Relaxed point defects in Zr3AlN2 (P63/mmc)

Each is one defect in a periodic cell, named by the atoms that it adds and removes. Nearby atoms may have rearranged, and its site needn't be the most stable one. Unless it was free, the lattice is the bulk crystal's, which may come from another functional.

One N vacancy (Al18N35Zr54), relaxed in r2SCAN:
107
Lattice="-9.6797 0 0 4.8399 -8.3829 0 0 0 19.8193" pbc="T T T"
Zr -3.226 -5.588 0.005
Zr 0 -5.589 0.006
Zr 3.226 -5.588 0.005
Zr -4.84 -2.795 0.005
Zr -1.614 -2.794 0.006
Zr 1.614 -2.794 0.006
Zr -6.453 0 0.005
Zr -3.226 0 0.005
Zr 0 -0.001 0.005
N -3.226 -7.452 1.313
N 0 -7.45 1.313
N 3.226 -7.452 1.313
N -4.84 -4.657 1.313
N -1.614 -4.658 1.315
N 1.614 -4.658 1.315
N -6.454 -1.864 1.313
N -3.225 -1.864 1.313
N 0 -1.862 1.315
Zr -4.84 -6.52 2.643
Zr 0 -3.726 2.645
Zr -4.84 -0.931 2.64
Zr -1.614 -6.52 2.652
Zr 1.614 -6.52 2.652
Zr -6.453 -3.726 2.652
Zr -3.227 -3.726 2.652
Zr -8.067 -0.931 2.652
Zr -1.613 -0.931 2.652
Al -4.84 -8.368 4.961
Al -6.441 -5.596 4.961
Al -3.239 -5.596 4.961
Al 0 -5.575 4.958
Al -4.84 -2.778 4.956
Al -1.602 -2.801 4.958
Al 1.602 -2.801 4.958
Al -6.439 -0.008 4.956
Al -3.241 -0.008 4.956
Zr -4.84 -6.52 7.306
Zr -1.617 -6.52 7.269
Zr 1.617 -6.52 7.269
Zr -6.451 -3.729 7.269
Zr -3.228 -3.729 7.269
Zr 0 -3.726 7.284
Zr -8.068 -0.928 7.269
Zr -4.84 -0.931 7.294
Zr -1.611 -0.928 7.269
N -3.213 -7.459 8.593
N 0 -7.457 8.594
N 3.213 -7.459 8.593
N -1.619 -4.66 8.588
N 1.619 -4.66 8.588
N -4.84 -4.642 8.593
N -6.448 -1.86 8.594
N -3.232 -1.86 8.594
N 0 -1.856 8.588
Zr -1.622 -8.378 9.92
Zr 1.622 -8.378 9.92
Zr -3.179 -5.561 9.854
Zr 0 -5.601 9.929
Zr 3.179 -5.561 9.854
Zr -8.055 -2.788 9.929
Zr -4.84 -2.804 9.92
Zr -1.624 -2.788 9.929
Zr 0 -0.055 9.854
N -1.607 -6.526 11.225
N 1.607 -6.526 11.225
N -6.451 -3.717 11.225
N -3.229 -3.717 11.225
N 0 -3.726 11.238
N -8.058 -0.933 11.225
N -4.84 -0.931 11.225
N -1.622 -0.933 11.225
Zr -1.634 -4.669 12.532
Zr 1.634 -4.669 12.532
Zr 0 -1.839 12.532
Zr -3.191 -7.472 12.562
Zr 0 -7.463 12.564
Zr 3.191 -7.472 12.562
Zr -4.84 -4.616 12.562
Zr -6.444 -1.857 12.564
Zr -3.236 -1.857 12.564
Al -4.84 -8.376 14.871
Al -1.627 -8.375 14.873
Al 1.627 -8.375 14.873
Al -6.447 -5.592 14.871
Al -3.233 -5.592 14.871
Al 0 -5.579 14.863
Al -4.84 -2.81 14.873
Al -1.605 -2.799 14.863
Al 1.605 -2.799 14.863
Zr -3.226 -7.452 17.181
Zr 3.226 -7.452 17.181
Zr 0 -7.447 17.177
Zr -4.84 -4.657 17.181
Zr -1.611 -4.656 17.183
Zr 1.611 -4.656 17.183
Zr -6.457 -1.865 17.177
Zr -3.223 -1.865 17.177
Zr 0 -1.866 17.183
N -4.84 -6.52 18.516
N -1.613 -6.521 18.515
N 1.613 -6.521 18.515
N -6.452 -3.726 18.515
N -3.227 -3.726 18.515
N 0 -3.726 18.517
N -8.066 -0.931 18.515
N -4.84 -0.931 18.51
N -1.614 -0.931 18.515
